Relaxed structures from a DFT study of Fe on Al's site at the I2 stacking fault on (0001) in AlN (P63mc)

They can include metastable forms and reference structures, such as a clean host or a free molecule. Learned potentials proposed many of the starting structures, and made any amorphous part.

A guest at one site (Al119FeN120, net moment 5 μB), relaxed in r2SCAN:
240
Lattice="9.3213 -5.3817 0 0 10.7633 0 -1.5536 -0.8969 24.9637" pbc="T T T"
N 4.661 -2.692 1.862
N 7.767 -2.691 1.862
N -0.001 -0.001 1.861
N 3.107 -0.001 1.864
N 6.216 -0.001 1.861
N 1.553 2.69 1.864
N 4.661 2.69 1.864
N 7.769 2.691 1.862
N -0.001 5.381 1.862
N 3.107 5.382 1.861
N 6.215 5.381 1.862
N 1.554 8.071 1.862
Al 6.214 -3.588 2.459
Al 1.552 -0.899 2.456
Al 4.663 -0.899 2.456
Al 7.769 -0.898 2.459
Al -0.002 1.792 2.456
Al 3.107 1.793 2.457
Al 6.216 1.792 2.456
Al 1.554 4.486 2.456
Al 4.661 4.486 2.456
Al 7.768 4.484 2.459
Al 0 7.175 2.459
Al 3.107 7.175 2.459
N 6.214 -3.588 4.354
N 1.55 -0.899 4.35
N 4.665 -0.899 4.35
N 7.769 -0.898 4.356
N -0.003 1.791 4.35
N 3.107 1.793 4.357
N 6.218 1.791 4.35
N 1.554 4.488 4.35
N 4.661 4.488 4.35
N 7.767 4.483 4.356
N 0 7.175 4.354
N 3.107 7.176 4.356
Al 0 -0.001 4.95
Al 3.107 -0.007 4.939
Al 6.215 -0.001 4.95
Al 1.548 2.694 4.939
Al 4.667 2.694 4.939
Al 3.107 5.382 4.95
Al 4.662 -2.692 4.951
Al 7.767 -2.692 4.951
Al 7.769 2.69 4.951
Al 0 5.382 4.951
Al 6.214 5.382 4.951
Al 1.553 8.071 4.951
N 4.664 -2.699 6.848
N 7.76 -2.691 6.848
N 3.107 -0.065 6.826
N 0 -0.001 6.848
N 6.215 -0.001 6.848
N 1.498 2.723 6.826
N 4.717 2.723 6.826
N 7.776 2.691 6.848
N -0.004 5.387 6.848
N 3.107 5.382 6.848
N 6.219 5.387 6.848
N 1.551 8.065 6.848
Al 6.215 -3.588 7.446
Al 1.546 -0.908 7.446
Al 4.669 -0.908 7.446
Al 7.769 -0.898 7.443
Al -0.012 1.791 7.446
Fe 3.107 1.793 7.44
Al 6.227 1.791 7.446
Al 1.549 4.496 7.446
Al 4.666 4.496 7.446
Al 7.767 4.484 7.443
Al 0 7.175 7.446
Al 3.107 7.176 7.443
N 6.215 -3.588 9.344
N 1.553 -0.9 9.343
N 4.661 -0.9 9.343
N 7.767 -0.897 9.341
N -0.002 1.794 9.343
N 6.216 1.794 9.343
N 1.552 4.486 9.343
N 4.662 4.486 9.343
N 7.769 4.485 9.341
N 0 7.175 9.344
N 3.107 7.174 9.341
N 3.107 1.793 9.402
Al 4.661 -2.694 9.939
Al 7.766 -2.69 9.939
Al 0.001 0 9.938
Al 3.107 -0.012 9.948
Al 6.214 0 9.938
Al 1.544 2.696 9.948
Al 4.67 2.696 9.948
Al 7.77 2.692 9.939
Al -0.002 5.382 9.939
Al 3.107 5.38 9.938
Al 6.217 5.382 9.939
Al 1.554 8.07 9.939
N 4.661 -2.693 11.848
N 7.767 -2.691 11.848
N 0.001 0 11.847
N 6.214 0 11.847
N 7.769 2.691 11.848
N -0.001 5.381 11.848
N 3.107 5.38 11.847
N 6.216 5.381 11.848
N 1.554 8.07 11.848
N 3.107 -0.006 11.855
N 1.55 2.693 11.855
N 4.665 2.693 11.855
Al 7.769 -4.485 12.455
Al 3.107 -1.798 12.459
Al 6.213 -1.794 12.455
Al 1.554 0.896 12.457
Al 4.661 0.896 12.457
Al 7.767 0.897 12.455
Al -0.003 3.589 12.459
Al 3.107 3.587 12.457
Al 6.218 3.589 12.459
Al 1.554 6.277 12.455
Al 4.661 6.277 12.455
Al 0.001 8.969 12.455
N 7.769 -4.485 14.363
N 3.107 -1.796 14.365
N 6.214 -1.794 14.363
N 1.554 0.896 14.364
N 4.661 0.896 14.364
N 7.768 0.897 14.363
N -0.001 3.588 14.365
N 3.107 3.587 14.364
N 6.216 3.588 14.366
N 1.554 6.277 14.363
N 4.661 6.277 14.363
N 0.001 8.969 14.363
Al 6.215 -3.589 14.969
Al 1.554 -0.898 14.97
Al 4.661 -0.898 14.97
Al 7.767 -0.897 14.97
Al 0 1.793 14.97
Al 3.107 1.793 14.97
Al 6.215 1.793 14.97
Al 1.554 4.484 14.97
Al 4.661 4.484 14.97
Al 7.769 4.485 14.97
Al 0 7.175 14.969
Al 3.107 7.173 14.97
N 6.215 -3.589 16.865
N 1.554 -0.898 16.865
N 4.661 -0.898 16.865
N 7.768 -0.897 16.865
N 0 1.793 16.865
N 3.107 1.793 16.865
N 6.215 1.793 16.865
N 1.554 4.484 16.865
N 4.661 4.484 16.865
N 7.769 4.484 16.865
N 0 7.175 16.865
N 3.107 7.174 16.865
Al 7.768 -4.485 17.46
Al 3.107 -1.795 17.459
Al 6.214 -1.795 17.46
Al 1.554 0.896 17.46
Al 4.661 0.896 17.46
Al 7.768 0.896 17.46
Al 0 3.587 17.459
Al 3.107 3.587 17.46
Al 6.215 3.587 17.459
Al 1.554 6.278 17.46
Al 4.661 6.278 17.46
Al 0.001 8.969 17.46
N 7.768 -4.485 19.355
N 3.107 -1.795 19.355
N 6.214 -1.795 19.355
N 1.554 0.896 19.355
N 4.661 0.896 19.355
N 7.768 0.896 19.355
N 0 3.587 19.355
N 3.107 3.587 19.355
N 6.215 3.587 19.355
N 1.554 6.278 19.355
N 4.661 6.278 19.355
N 0 8.969 19.355
Al 6.215 -3.589 19.95
Al 4.661 -0.898 19.95
Al 7.768 -0.898 19.95
Al 3.107 1.793 19.95
Al 6.215 1.793 19.95
Al 1.554 4.484 19.95
Al 4.661 4.484 19.95
Al 7.768 4.484 19.95
Al 0 7.175 19.95
Al 3.107 7.175 19.95
Al 1.554 -0.898 19.95
Al 0 1.793 19.95
N 6.215 -3.589 21.845
N 1.554 -0.898 21.846
N 4.661 -0.898 21.845
N 7.768 -0.898 21.845
N 0 1.793 21.846
N 3.107 1.793 21.846
N 6.214 1.793 21.845
N 1.554 4.484 21.845
N 4.661 4.484 21.845
N 7.768 4.484 21.845
N 0 7.175 21.845
N 3.107 7.175 21.845
Al 7.768 -4.485 22.44
Al 3.107 -1.795 22.44
Al 6.215 -1.795 22.44
Al 1.554 0.896 22.441
Al 4.661 0.896 22.44
Al 7.768 0.896 22.44
Al 0 3.587 22.44
Al 3.107 3.587 22.44
Al 6.214 3.587 22.44
Al 1.554 6.278 22.44
Al 4.661 6.278 22.44
Al 0 8.969 22.44
N 7.768 -4.485 24.336
N 3.107 -1.795 24.336
N 6.215 -1.795 24.335
N 1.554 0.896 24.337
N 4.661 0.896 24.336
N 7.768 0.896 24.335
N 0 3.587 24.336
N 3.108 3.587 24.336
N 6.214 3.587 24.335
N 1.554 6.278 24.335
N 4.661 6.278 24.335
N 0 8.969 24.336
Al 6.214 -3.588 24.93
Al 1.554 -0.898 24.931
Al 4.661 -0.898 24.93
Al 7.768 -0.897 24.93
Al 0 1.793 24.931
Al 3.108 1.793 24.931
Al 6.215 1.793 24.93
Al 1.554 4.485 24.93
Al 4.661 4.484 24.93
Al 7.768 4.484 24.93
Al 0 7.174 24.93
Al 3.107 7.174 24.93

A guest at one site (Al119FeN120, net moment 5 μB), relaxed in r2SCAN:
240
Lattice="9.3213 -5.3817 0 0 10.7633 0 -1.5536 -0.8969 24.9637" pbc="T T T"
N 4.661 -2.691 1.866
N 7.767 -2.689 1.867
N 0 0 1.928
N 3.109 0 1.867
N 6.214 0 1.868
N 1.554 2.693 1.867
N 4.66 2.691 1.866
N 7.767 2.689 1.867
N 0 5.383 1.866
N 3.107 5.382 1.868
N 6.212 5.381 1.867
N 1.555 8.071 1.867
Al 6.215 -3.588 2.463
Al 1.564 -0.903 2.471
Al 4.663 -0.898 2.463
Al 7.768 -0.895 2.463
Al 0 1.806 2.471
Al 3.107 1.794 2.463
Al 6.213 1.793 2.463
Al 1.554 4.487 2.463
Al 4.659 4.484 2.463
Al 7.758 4.479 2.471
Al 0 7.176 2.463
Al 3.109 7.175 2.463
N 6.215 -3.588 4.359
N 1.559 -0.9 4.366
N 4.662 -0.897 4.359
N 7.768 -0.896 4.359
N 0 1.8 4.366
N 3.107 1.794 4.359
N 6.214 1.794 4.359
N 1.554 4.486 4.359
N 4.66 4.485 4.359
N 7.763 4.482 4.366
N 0 7.176 4.359
N 3.108 7.175 4.359
Al 0 0 4.949
Al 4.661 -2.691 4.955
Al 7.767 -2.689 4.957
Al 3.11 0.001 4.957
Al 6.214 0 4.955
Al 1.555 2.693 4.957
Al 4.661 2.691 4.955
Al 7.767 2.689 4.957
Al 0 5.382 4.955
Al 3.107 5.382 4.955
Al 6.212 5.382 4.957
Al 1.555 8.071 4.957
N 0 0 6.847
N 4.661 -2.69 6.85
N 7.767 -2.69 6.852
N 3.108 0.001 6.852
N 6.214 0 6.85
N 1.555 2.692 6.852
N 4.661 2.691 6.85
N 7.768 2.69 6.852
N 0 5.382 6.85
N 3.107 5.382 6.85
N 6.213 5.382 6.852
N 1.554 8.072 6.852
Al 6.214 -3.587 7.447
Al 1.553 -0.896 7.444
Al 4.661 -0.897 7.446
Al 7.768 -0.896 7.446
Al 0 1.794 7.444
Al 3.108 1.794 7.447
Al 6.214 1.794 7.446
Al 1.554 4.485 7.446
Al 4.661 4.485 7.446
Al 7.768 4.485 7.444
Al 0 7.175 7.447
Al 3.108 7.176 7.446
N 6.214 -3.587 9.342
N 1.554 -0.897 9.34
N 4.661 -0.897 9.342
N 7.768 -0.896 9.342
N 0 1.794 9.34
N 3.107 1.794 9.342
N 6.214 1.794 9.342
N 1.554 4.485 9.342
N 4.661 4.485 9.342
N 7.768 4.485 9.341
N 0 7.176 9.342
N 3.108 7.176 9.342
Al 4.661 -2.691 9.937
Al 7.768 -2.691 9.936
Al 0 0 9.936
Al 3.107 0 9.936
Al 6.214 0 9.937
Al 1.554 2.691 9.936
Al 4.661 2.691 9.937
Al 7.768 2.691 9.936
Al 0 5.382 9.937
Al 3.107 5.382 9.937
Al 6.215 5.382 9.936
Al 1.554 8.073 9.936
N 4.661 -2.691 11.845
N 7.768 -2.691 11.845
N 0 0 11.844
N 3.107 0 11.845
N 6.214 0 11.845
N 1.554 2.691 11.845
N 4.661 2.691 11.845
N 7.768 2.691 11.845
N 0 5.382 11.845
N 3.107 5.382 11.845
N 6.214 5.382 11.845
N 1.554 8.073 11.845
Al 7.768 -4.485 12.452
Al 3.107 -1.794 12.452
Al 6.214 -1.794 12.452
Al 1.554 0.897 12.452
Al 4.661 0.897 12.452
Al 7.768 0.897 12.452
Al 0 3.588 12.452
Al 3.107 3.588 12.452
Al 6.214 3.588 12.452
Al 1.554 6.279 12.452
Al 4.661 6.279 12.452
Al 0 8.97 12.452
N 7.768 -4.485 14.36
N 3.107 -1.794 14.359
N 6.214 -1.794 14.359
N 1.554 0.897 14.359
N 4.661 0.897 14.359
N 7.768 0.897 14.36
N 0 3.588 14.359
N 3.107 3.588 14.359
N 6.214 3.588 14.36
N 1.554 6.279 14.359
N 4.661 6.279 14.36
N 0 8.97 14.36
Al 6.214 -3.588 14.966
Al 1.554 -0.897 14.966
Al 4.661 -0.897 14.965
Al 7.768 -0.897 14.965
Al 0 1.794 14.966
Al 3.107 1.794 14.965
Al 6.214 1.794 14.966
Al 1.554 4.485 14.965
Al 4.661 4.485 14.966
Al 7.768 4.485 14.966
Al 0 7.176 14.966
Al 3.107 7.176 14.965
N 6.214 -3.588 16.861
N 1.554 -0.897 16.861
N 4.661 -0.897 16.86
N 7.768 -0.897 16.86
N 0 1.794 16.861
N 3.107 1.794 16.86
N 6.214 1.794 16.861
N 1.554 4.485 16.86
N 4.661 4.485 16.861
N 7.768 4.485 16.862
N 0 7.176 16.861
N 3.107 7.176 16.86
Al 7.768 -4.485 17.456
Al 3.108 -1.794 17.455
Al 6.214 -1.793 17.455
Al 1.554 0.897 17.454
Al 4.66 0.897 17.455
Al 7.768 0.896 17.454
Al 0 3.588 17.455
Al 3.107 3.587 17.455
Al 6.214 3.588 17.456
Al 1.554 6.278 17.455
Al 4.66 6.279 17.454
Al 0 8.969 17.456
N 1.555 0.898 19.349
N 7.768 0.896 19.349
N 4.66 6.279 19.349
N 7.768 -4.484 19.352
N 3.108 -1.794 19.35
N 6.214 -1.793 19.35
N 4.66 0.897 19.35
N 0 3.589 19.35
N 3.106 3.587 19.35
N 6.214 3.588 19.352
N 1.554 6.278 19.35
N 0 8.969 19.352
Al 6.212 -3.587 19.944
Al 1.556 -0.896 19.944
Al 4.661 -0.897 19.947
Al 7.768 -0.897 19.947
Al 0.002 1.795 19.944
Al 3.108 1.794 19.947
Al 6.214 1.792 19.944
Al 1.554 4.485 19.947
Al 4.659 4.486 19.944
Al 7.768 4.485 19.946
Al 0 7.173 19.944
Al 3.107 7.176 19.947
N 6.21 -3.586 21.838
N 1.557 -0.894 21.838
N 4.661 -0.897 21.842
N 7.768 -0.898 21.844
N 0.004 1.796 21.838
N 3.108 1.795 21.844
N 6.215 1.79 21.838
N 1.554 4.485 21.842
N 4.657 4.487 21.838
N 7.768 4.485 21.845
N 0 7.171 21.838
N 3.106 7.176 21.844
Al 7.768 -4.478 22.427
Al 3.108 -1.793 22.44
Al 6.213 -1.793 22.44
Al 1.554 0.897 22.438
Al 4.661 0.896 22.44
Al 7.768 0.896 22.438
Al 0.001 3.588 22.44
Al 3.106 3.588 22.44
Al 6.209 3.584 22.427
Al 1.554 6.278 22.44
Al 4.66 6.279 22.438
Al 0.006 8.966 22.427
N 7.768 -4.42 24.315
N 3.115 -1.795 24.337
N 6.211 -1.786 24.337
N 1.554 0.897 24.336
N 4.656 0.891 24.337
N 7.768 0.896 24.336
N 0.003 3.595 24.337
N 3.099 3.587 24.337
N 6.158 3.555 24.315
N 1.558 6.272 24.337
N 4.66 6.279 24.336
N 0.056 8.937 24.315
Al 6.206 -3.578 24.934
Al 1.567 -0.895 24.934
Al 4.661 -0.897 24.934
Al 7.768 -0.898 24.932
Al 0.008 1.804 24.934
Al 3.108 1.795 24.932
Al 6.21 1.782 24.934
Al 1.554 4.485 24.934
Al 4.648 4.487 24.934
Fe 7.768 4.485 24.929
Al 0.005 7.164 24.934
Al 3.106 7.176 24.932
